Relaxed structures: amorphous Sn57Ga27Zn16 oxide

A learned potential made each cell by melting and quenching, and DFT then relaxed it at 0 K.

A cell of the glass, with its volume free (Ga10O63Sn21Zn6), relaxed in r2SCAN+rVV10:
100
Lattice="10.7668 0 0 0 10.7668 0 0 0 10.7668" pbc="T T T"
Ga 4.274 4.929 0.023
O 10.497 8.714 0.19
O 2.413 4.636 0.34
O 7.016 7.198 0.318
O 2.425 8.962 0.255
O 8.201 3.158 0.377
Ga 1.032 10.19 0.505
Ga 2.227 2.784 0.633
O 4.093 6.835 0.616
O 2.521 0.754 0.742
Zn 9.795 2.031 0.727
O 9.303 5.667 0.883
O 5.701 0.715 1.134
O 5.711 4.825 1.384
Sn 7.318 10.259 1.538
Sn 10.218 7.289 1.612
O 0.659 2.589 1.693
Sn 5.296 2.601 1.719
O 8.95 0.638 1.902
Sn 5.847 6.859 1.895
Sn 7.976 4.497 1.99
Sn 2.938 7.989 1.951
O 3.38 2.65 2.152
O 1.298 7.044 2.187
O 5.945 8.891 2.257
O 8.858 8.713 2.364
O 0.928 10.293 2.4
Sn 2.66 0.764 2.837
O 6.861 2.93 2.808
O 3.485 9.653 2.975
O 9.229 3.397 3.077
O 7.358 6.175 3.075
Ga 10.014 10.4 3.125
O 4.178 6.913 3.227
O 7.077 0.111 3.533
O 9.969 6.498 3.548
Sn 0.364 3.076 3.694
O 4.493 1.058 3.9
Sn 5.352 9.916 4.022
Sn 8.091 1.8 4.113
O 1.558 4.728 4.088
O 10.069 1.262 4.247
Sn 8.53 7.754 4.226
O 1.848 1.863 4.271
O 4.485 4.101 4.294
Sn 3.389 5.673 4.652
O 9.677 9.424 4.671
O 6.737 8.403 4.795
Sn 0.304 5.851 5.274
O 1.957 7.03 5.251
Sn 4.853 2.518 5.413
O 6.927 2.708 5.415
O 10.084 4.022 5.409
O 4.387 9.179 5.619
O 1.317 10.299 5.839
O 9.598 7.114 5.941
O 8.304 0.643 6.044
Zn 2.344 8.702 6.133
Zn 1.941 1.302 6.183
O 4.507 6.355 6.221
Ga 5.728 7.88 6.284
Sn 10.137 10.686 6.268
O 5.482 0.789 6.405
O 3.28 2.457 6.718
O 6.975 6.526 6.848
Ga 7.125 1.625 7.091
O 0.202 1.73 7.119
O 1.044 4.882 7.136
O 5.476 3.524 7.19
Sn 10.099 3.692 7.454
Ga 8.687 6.852 7.47
Ga 4.607 10.231 7.457
O 6.173 9.174 7.651
Sn 5.536 5.399 7.773
O 3.175 8.995 7.847
O 10.052 9.66 7.923
O 8.465 2.687 8.003
O 9.269 5.364 8.289
Sn 4.28 2.498 8.592
O 3.89 0.558 8.788
O 6.308 1.727 8.855
O 3.86 4.722 8.867
O 5.129 7.033 8.864
Zn 0.745 1.622 9.002
O 8.445 7.824 9.014
Sn 1.723 4.794 9.114
O 1.814 6.758 9.242
O 2.365 2.616 9.443
O 0.076 3.564 9.374
O 6.703 4.828 9.367
Ga 7.38 3.108 9.479
Sn 3.375 7.922 9.502
Sn 6.542 8.426 9.522
Ga 9.465 9.51 9.607
Zn 8.284 5.896 9.991
O 10.609 0.488 10.271
O 4.872 9.165 10.27
O 7.752 9.946 10.361
O 4.762 3.039 10.6
Zn 4.248 0.145 10.656

A cell of the glass, with its volume free (Ga10O63Sn21Zn6), relaxed in r2SCAN+rVV10:
100
Lattice="10.6622 0 0 0 10.6622 0 0 0 10.6622" pbc="T T T"
Sn 0.875 2.336 0.013
O 7.627 5.237 0.2
O 3.773 7.666 0.233
Zn 4.207 1.101 0.252
Ga 9.494 5.303 0.261
O 0.719 5.893 0.308
O 10.176 9.35 0.346
O 7.506 2.42 0.63
Zn 5.773 6.786 0.577
O 1.992 10.302 0.702
O 4.809 10.206 1.12
Ga 6.459 3.902 1.18
O 7.675 10.56 1.242
O 10.238 1.35 1.298
O 4.684 2.653 1.418
O 1.581 3.418 1.533
Sn 3.449 4.334 1.558
O 5.258 5.259 1.615
Sn 3.245 8.995 1.645
O 6.84 7.912 1.711
O 9.508 6.102 1.941
Sn 0.223 10.221 2.073
Sn 0.781 6.536 2.219
Sn 8.349 1.688 2.325
O 2.791 6.153 2.335
O 1.376 8.451 2.401
Sn 6.329 9.701 2.461
O 7.099 3.493 2.938
Zn 8.006 6.991 2.897
O 1.581 0.492 3.178
Zn 1.183 2.545 3.194
Zn 4.733 2.15 3.26
O 4.453 9.046 3.279
O 9.284 10.488 3.32
O 6.574 0.914 3.424
O 9.753 2.646 3.492
O 3.219 3.77 3.546
O 0.866 5.66 4.006
O 9.598 7.781 4.013
Ga 3.098 5.63 4.169
O 6.914 8.995 4.34
O 8.057 5.764 4.435
O 3.631 1.268 4.569
O 5.103 5.57 4.695
Sn 6.72 4.353 4.824
Sn 9.923 6.057 5.099
O 3.319 7.284 5.143
Sn 9.027 9.385 5.051
Sn 1.996 0.316 5.185
O 1.173 2.259 5.181
O 5.331 2.856 5.176
Sn 4.924 8.758 5.196
Ga 6.514 1.332 5.308
O 0.583 9.58 5.399
Sn 9.74 2.396 5.451
O 7.749 2.698 5.555
Sn 3.305 2.964 5.81
O 2.754 4.894 5.873
Zn 1.757 8.06 5.957
O 8.878 0.45 6.071
O 9.786 4.369 6.15
O 3.29 9.604 6.152
O 5.728 10.624 6.23
O 0.221 6.988 6.597
Sn 4.502 5.804 6.681
O 5.53 7.648 6.692
O 8.337 8.229 6.731
O 6.494 5.184 6.926
O 2.848 1.384 7.05
O 10.268 2.177 7.371
O 4.223 3.841 7.512
Sn 4.299 0.146 7.725
Ga 9.582 0.597 7.974
Ga 6.818 8.24 7.985
O 10.456 9.629 8.027
O 3.364 6.78 8.139
Sn 9.784 7.726 8.131
Sn 9.972 3.995 8.162
O 1.216 4.478 8.315
O 8.006 3.35 8.452
O 5.511 9.39 8.678
O 9.149 5.84 8.771
Sn 7.008 5.078 8.874
O 3.01 9.67 8.883
O 8.129 0.541 9.134
O 5.209 1.449 9.053
Ga 4.204 8.143 9.146
Ga 4.055 3.281 9.222
O 5.976 6.829 9.2
O 0.94 7.711 9.152
O 8.21 8.36 9.333
O 0.385 0.922 9.388
Sn 1.948 5.946 9.36
Ga 7.037 2.071 9.499
Sn 1.126 9.737 9.599
O 5.801 3.741 9.84
O 2.806 2.108 10.001
O 10.065 3.63 10.207
O 3.322 4.785 10.234
Ga 8.453 9.839 10.424

A cell of the glass, with its volume free (Ga10O63Sn21Zn6), relaxed in r2SCAN+rVV10:
100
Lattice="10.6761 0 0 0 10.6761 0 0 0 10.6761" pbc="T T T"
O 5.612 9.687 0.052
Sn 2.973 8.908 0.329
O 9.489 2.055 0.46
O 0.606 4.635 0.514
O 2.275 6.868 0.509
Ga 0.243 0.663 0.617
O 7.848 7.92 0.578
O 8.535 5.258 0.924
Ga 5.29 0.515 1.128
O 1.279 9.693 1.051
O 7.095 0.931 1.168
O 4.292 2.021 1.181
Sn 3.825 5.738 1.247
O 4.433 7.684 1.169
Ga 6.205 8.276 1.164
O 1.545 2.024 1.258
Ga 7.044 4.271 1.418
O 5.665 5.377 1.989
Zn 8.849 6.928 1.952
O 3.868 10.159 2.01
O 9.86 10.62 1.994
Sn 0.857 3.791 2.326
Sn 8.54 1.368 2.628
O 2.69 4.824 2.63
Zn 2.933 1.222 2.654
Ga 0.554 9.233 2.702
O 7.223 3.09 2.82
O 10.294 7.689 2.903
O 2.322 7.96 3.006
O 6.152 8.381 2.999
O 9.932 2.839 3.131
Sn 4.183 8.648 3.402
O 8.131 6.203 3.644
Zn 6.256 6.392 3.612
O 0.393 5.232 3.734
O 7.029 0.815 3.924
O 4.246 1.887 3.884
O 1.675 2.693 3.976
Ga 5.986 2.487 4.138
Sn 2.154 6.276 4.111
O 4.238 6.633 4.127
O 1.208 10.078 4.176
O 9.488 0.687 4.566
Sn 9.829 6.615 4.607
Ga 3.341 3.204 4.793
O 5.14 4.127 4.834
O 4.351 9.772 4.951
Sn 10.591 2.459 5.091
O 9.239 8.484 5.356
O 2.701 4.903 5.557
O 0.937 7.056 5.566
Sn 10.669 10.021 5.722
Sn 7.769 0.701 5.823
O 8.611 2.75 5.776
O 6.05 7.125 5.877
O 6.087 1.817 6.052
Sn 4.684 5.639 6.086
O 8.817 6.007 6.309
O 0.728 1.156 6.438
O 3.422 7.356 6.548
Sn 7.802 7.79 6.539
O 3.171 2.615 6.587
O 0.176 3.883 6.581
Sn 4.702 8.897 6.644
O 6.764 9.626 6.578
O 9.126 10.572 7.069
Sn 8.635 4.153 7.225
Ga 1.743 7.466 7.341
O 0.94 9.169 7.308
Sn 4.693 1.517 7.391
O 3.637 10.52 7.408
Sn 2.028 4.136 7.49
O 6.639 4.46 7.493
O 3.991 4.999 7.846
Zn 10.284 1.253 8.026
O 1.382 5.92 8.345
O 5.347 8.344 8.413
O 8.147 7.986 8.482
Ga 2.079 10.244 8.534
O 6.359 0.854 8.617
O 8.941 2.511 8.559
O 9.307 5.042 8.901
O 4.489 2.605 8.989
Sn 6.756 9.568 8.98
O 1.515 2.982 9.091
O 2.464 8.512 9.124
Sn 5.47 4.42 9.164
O 0.386 0.13 9.433
Zn 9.912 9.138 9.499
O 8.401 10.357 9.774
O 6.261 6.073 9.914
Sn 8.249 6.409 9.91
O 3.012 0.346 10.009
Sn 7.779 1.627 10.013
Zn 10.139 3.59 10.009
O 10.158 7.352 10.148
Ga 0.921 6.207 10.174
Sn 3.005 2.388 10.377
O 6.78 3.364 10.431
O 3.791 4.403 10.496

A cell of the glass, with its volume free (Ga10O63Sn21Zn6), relaxed in r2SCAN+rVV10:
100
Lattice="10.667 0 0 0 10.667 0 0 0 10.667" pbc="T T T"
O 4.658 6.953 0.045
O 1.868 1.961 0.091
Ga 8.092 5.168 0.146
O 9.347 9.206 0.109
Ga 2.435 0.156 0.179
O 1.945 6.832 0.187
O 6.453 4.384 0.661
O 1.059 4.331 0.88
Ga 9.723 0.248 0.997
Sn 2.849 3.309 1.299
O 7.629 6.762 1.282
Zn 5.345 5.688 1.412
Sn 7.675 8.769 1.354
O 3.095 9.554 1.362
O 5.859 9.661 1.391
O 4.64 2.418 1.492
O 0.828 0.092 1.744
O 9.97 2.097 1.732
Zn 4.468 8.301 1.664
O 0.242 7.729 1.759
O 8.795 4.719 2.032
Sn 1.408 6 2.031
O 3.322 5.11 2.202
O 8.888 10.03 2.461
Sn 1.584 9.142 2.587
O 7.345 1.954 2.794
O 2.099 2.458 2.945
O 5.18 7.052 2.873
Sn 5.656 2.751 3.157
Sn 8.916 3.046 3.178
Sn 7.785 6.02 3.318
O 2.396 7.397 3.275
O 7.454 8.193 3.411
Zn 0.628 1.202 3.46
O 5.931 4.717 3.467
O 0.761 4.856 3.583
Ga 4.316 5.853 3.946
Ga 9.342 8.873 3.943
O 9.537 6.971 4.084
O 2.931 9.92 4.191
O 0.488 9.234 4.298
O 9.695 1.709 4.513
Ga 1.939 3.518 4.465
O 4.453 2.231 4.63
O 8.73 4.484 4.628
O 3.325 4.624 4.941
Ga 3.323 0.831 5.094
Sn 10.414 5.566 5.221
O 7.062 6.449 5.213
Sn 2.355 8.195 5.213
O 1.696 1.741 5.302
Sn 6.694 8.389 5.37
O 8.36 9.56 5.419
O 6.805 1.746 5.609
O 3.978 6.973 5.566
O 5.166 9.488 5.67
O 1.33 6.64 5.925
O 0.835 4.002 6.034
Sn 8.486 0.836 6.055
O 5.999 4.467 6.561
O 10.414 0.29 6.671
Sn 5.356 2.597 6.709
O 4.091 0.922 6.842
Sn 3.115 5.447 6.799
Sn 0.451 2.261 6.988
O 2.477 9.208 6.979
Sn 7.47 5.619 7.061
O 9.493 5.64 7.092
Ga 4.284 9.817 7.237
O 9.069 2.456 7.294
O 3.574 3.495 7.372
O 7.03 7.735 7.382
O 7.817 0.111 7.911
Sn 0.878 9.987 7.992
O 1.673 1.163 8.156
O 4.304 6.285 8.25
O 1.832 5.824 8.366
O 10.3 8.427 8.353
Ga 0.044 5.306 8.526
Zn 8.428 9.047 8.547
O 6.16 2.394 8.629
O 0.534 3.51 8.728
O 4.846 9.18 8.822
Zn 2.982 2.435 8.916
Sn 8.119 1.815 9.054
O 7.181 5.778 9.088
Sn 5.824 7.33 9.086
Ga 3.189 5.926 9.782
O 9.92 1.09 9.934
O 1.442 9.554 9.875
O 3.997 0.813 9.96
O 8.795 3.553 10.025
O 9.895 6.103 10.013
O 7.033 8.717 9.966
O 3.595 4.081 10.181
Sn 5.701 10.472 10.215
Zn 5.473 3.214 10.259
Sn 0.192 7.889 10.338
O 7.273 0.899 10.638
Sn 10.647 2.9 10.612
